Relaxed structures: Fm-3m KF(100) on Fm-3m CaF2(110)

6 cells of KF(100) on 4 of CaF2(110), with [001] along [001]; the film is strained by +2.9% and −3.0% in the plane and +0.4% along its normal. The learned potential PET-MAD placed the film on the substrate, for up to three pairs of terminations. DFT then relaxed up to 6 Å on each side of the interface, with the rest of the substrate held and the rest of the film rigid, and the same atoms of each slab alone.

The interface (40 Ca, 122 F and 42 K atoms), relaxed in r2SCAN+rVV10:
204
Lattice="0 5.4269 0 -15.3495 0 0 0 0 50.4" pbc="T T F"
F -15.347 1.426 7.285
F -11.509 1.426 7.285
F -7.672 1.426 7.285
F -3.835 1.426 7.285
F -15.346 4 7.293
F -11.509 4 7.293
F -7.671 4 7.293
F -3.834 4 7.293
Ca -13.428 2.713 7.473
Ca -9.591 2.713 7.473
Ca -5.753 2.713 7.473
Ca -1.916 2.713 7.473
Ca -11.511 0 9.144
Ca -7.673 0 9.144
Ca -3.836 0 9.144
Ca 0.001 0 9.144
F -13.429 1.349 9.247
F -9.591 1.349 9.247
F -5.754 1.349 9.247
F -1.917 1.349 9.247
F -13.428 4.078 9.249
F -9.591 4.078 9.249
F -5.754 4.078 9.249
F -1.916 4.078 9.249
F -11.511 1.355 11.13
F -7.673 1.355 11.13
F -3.836 1.355 11.13
F 0.001 1.355 11.13
F -11.511 4.071 11.132
F -7.674 4.071 11.132
F -3.836 4.071 11.132
F 0.001 4.071 11.132
Ca -13.43 2.713 11.166
Ca -9.593 2.713 11.166
Ca -5.755 2.713 11.166
Ca -1.918 2.713 11.166
Ca -11.512 0 13.06
Ca -7.675 0 13.06
Ca -3.837 0 13.06
Ca 0 0 13.06
F -13.431 1.357 13.06
F -9.593 1.357 13.06
F -5.756 1.357 13.06
F -1.919 1.357 13.06
F -13.431 4.07 13.06
F -9.593 4.07 13.06
F -5.756 4.07 13.06
F -1.919 4.07 13.06
F -11.512 1.357 14.979
F -7.675 1.357 14.979
F -3.837 1.357 14.979
F 0 1.357 14.979
Ca -13.431 2.713 14.979
Ca -9.593 2.713 14.979
Ca -5.756 2.713 14.979
Ca -1.919 2.713 14.979
F -11.512 4.07 14.979
F -7.675 4.07 14.979
F -3.837 4.07 14.979
F 0 4.07 14.979
Ca -11.512 0 16.898
Ca -7.675 0 16.898
Ca -3.837 0 16.898
Ca 0 0 16.898
F -13.431 1.357 16.898
F -9.593 1.357 16.898
F -5.756 1.357 16.898
F -1.919 1.357 16.898
F -13.431 4.07 16.898
F -9.593 4.07 16.898
F -5.756 4.07 16.898
F -1.919 4.07 16.898
F -11.512 1.357 18.816
F -7.675 1.357 18.816
F -3.837 1.357 18.816
F 0 1.357 18.816
Ca -13.431 2.713 18.816
Ca -9.593 2.713 18.816
Ca -5.756 2.713 18.816
Ca -1.919 2.713 18.816
F -11.512 4.07 18.816
F -7.675 4.07 18.816
F -3.837 4.07 18.816
F 0 4.07 18.816
Ca -7.672 0 20.641
Ca -11.538 0 20.725
Ca -3.81 0 20.726
Ca 0.001 0.001 20.745
F -9.615 1.349 20.711
F -5.73 1.35 20.714
F -9.615 4.078 20.711
F -5.731 4.077 20.713
F -13.434 1.365 20.769
F -1.914 1.364 20.771
F -13.434 4.064 20.768
F -1.914 4.064 20.77
F -7.67 1.379 22.492
F -7.67 4.043 22.492
Ca -9.601 2.713 22.628
Ca -5.746 2.713 22.639
F -15.346 1.377 22.689
F -11.496 1.357 22.668
F -3.852 1.359 22.671
F -15.346 4.057 22.689
F -11.495 4.073 22.668
F -3.852 4.071 22.67
Ca -13.413 2.716 22.782
Ca -1.928 2.717 22.784
Ca -7.677 5.424 24.201
Ca -15.342 0.005 24.498
Ca -11.394 0.003 24.515
Ca -3.938 0.003 24.511
F -9.488 1.34 24.497
F -5.857 1.335 24.519
F -9.493 4.089 24.496
F -5.85 4.095 24.517
F -13.387 1.303 24.662
F -1.955 1.302 24.661
F -13.39 4.134 24.658
F -1.953 4.137 24.655
F -15.301 0.012 26.767
F -10.491 0.013 26.761
F -4.766 0.014 26.773
K -15.262 2.728 26.784
K -10.169 2.728 26.816
K -5.025 2.73 26.809
K -7.523 0.035 27.319
F -7.591 2.749 27.337
K -12.902 0.025 27.372
K -2.342 0.028 27.359
F -12.72 2.736 27.439
F -2.477 2.737 27.443
K -10.187 0.015 29.77
F -7.586 0.024 29.822
K -4.993 0.016 29.805
F -15.264 2.728 29.81
F -10.132 2.728 29.81
F -5.052 2.729 29.81
K -15.27 0.015 29.866
F -12.727 0.019 29.93
F -2.459 0.02 29.93
K -12.699 2.732 29.905
K -7.594 2.737 29.882
K -2.479 2.734 29.904
F -15.264 0.019 32.503
K -12.706 0.019 32.503
F -10.148 0.019 32.503
K -7.59 0.019 32.503
F -5.031 0.019 32.503
K -2.473 0.019 32.503
K -15.264 2.733 32.503
F -12.706 2.733 32.503
K -10.148 2.733 32.503
F -7.59 2.733 32.503
K -5.031 2.733 32.503
F -2.473 2.733 32.503
K -15.264 0.019 35.151
F -12.706 0.019 35.151
K -10.148 0.019 35.151
F -7.59 0.019 35.151
K -5.031 0.019 35.151
F -2.473 0.019 35.151
F -15.264 2.733 35.151
K -12.706 2.733 35.151
F -10.148 2.733 35.151
K -7.59 2.733 35.151
F -5.031 2.733 35.151
K -2.473 2.733 35.151
F -15.264 0.019 37.799
K -12.706 0.019 37.799
F -10.148 0.019 37.799
K -7.59 0.019 37.799
F -5.031 0.019 37.799
K -2.473 0.019 37.799
K -15.264 2.733 37.799
F -12.706 2.733 37.799
K -10.148 2.733 37.799
F -7.59 2.733 37.799
K -5.031 2.733 37.799
F -2.473 2.733 37.799
K -15.256 0.027 40.448
K -10.139 0.027 40.448
K -5.023 0.027 40.448
K -12.698 2.741 40.448
K -7.581 2.741 40.448
K -2.465 2.741 40.448
F -12.701 0.021 40.458
F -7.585 0.021 40.458
F -2.468 0.021 40.458
F -15.259 2.734 40.458
F -10.143 2.734 40.458
F -5.027 2.734 40.458
F -15.266 0.017 43.075
K -12.707 0.02 43.098
F -10.149 0.017 43.075
K -7.59 0.02 43.098
F -5.033 0.017 43.075
K -2.474 0.02 43.098
K -15.265 2.733 43.098
F -12.708 2.73 43.075
K -10.149 2.733 43.098
F -7.591 2.73 43.075
K -5.032 2.733 43.098
F -2.475 2.73 43.075

The strained slab of Fm-3m KF(100) alone (42 F and 42 K atoms), relaxed in r2SCAN+rVV10:
84
Lattice="0 5.4269 0 -15.3495 0 0 0 0 30.24" pbc="T T F"
F -15.255 0.025 7.191
K -12.696 0.026 7.173
F -10.138 0.025 7.191
K -7.58 0.026 7.173
F -5.022 0.025 7.191
K -2.463 0.026 7.173
K -15.254 2.739 7.173
F -12.696 2.739 7.191
K -10.138 2.739 7.173
F -7.58 2.739 7.191
K -5.021 2.739 7.173
F -2.463 2.739 7.191
K -15.254 0.026 9.826
F -12.697 0.026 9.819
K -10.137 0.026 9.826
F -7.58 0.026 9.819
K -5.021 0.026 9.826
F -2.463 0.026 9.819
F -15.255 2.739 9.819
K -12.696 2.739 9.826
F -10.138 2.739 9.819
K -7.579 2.739 9.826
F -5.022 2.739 9.819
K -2.463 2.739 9.826
F -15.254 0.025 12.473
K -12.695 0.025 12.473
F -10.137 0.025 12.473
K -7.579 0.025 12.473
F -5.021 0.025 12.473
K -2.462 0.025 12.473
K -15.254 2.739 12.473
F -12.695 2.739 12.473
K -10.137 2.739 12.473
F -7.579 2.739 12.473
K -5.021 2.739 12.473
F -2.462 2.739 12.473
K -15.254 0.025 15.12
F -12.695 0.025 15.12
K -10.137 0.025 15.12
F -7.579 0.025 15.12
K -5.021 0.025 15.12
F -2.462 0.025 15.12
F -15.254 2.739 15.12
K -12.695 2.739 15.12
F -10.137 2.739 15.12
K -7.579 2.739 15.12
F -5.021 2.739 15.12
K -2.462 2.739 15.12
F -15.254 0.025 17.768
K -12.695 0.025 17.768
F -10.137 0.025 17.768
K -7.579 0.025 17.768
F -5.021 0.025 17.768
K -2.462 0.025 17.768
K -15.254 2.739 17.768
F -12.695 2.739 17.768
K -10.137 2.739 17.768
F -7.579 2.739 17.768
K -5.021 2.739 17.768
F -2.462 2.739 17.768
K -15.245 0.034 20.417
F -12.691 0.027 20.427
K -10.129 0.034 20.417
F -7.574 0.027 20.427
K -5.012 0.034 20.417
F -2.458 0.027 20.427
F -15.249 2.74 20.427
K -12.687 2.747 20.417
F -10.132 2.74 20.427
K -7.571 2.747 20.417
F -5.016 2.74 20.427
K -2.454 2.747 20.417
F -15.255 0.023 23.045
F -10.139 0.023 23.045
F -5.022 0.023 23.045
F -12.697 2.736 23.045
F -7.581 2.736 23.045
F -2.464 2.736 23.045
K -12.696 0.026 23.067
K -7.58 0.026 23.067
K -2.463 0.026 23.067
K -15.255 2.739 23.067
K -10.138 2.739 23.067
K -5.022 2.739 23.067
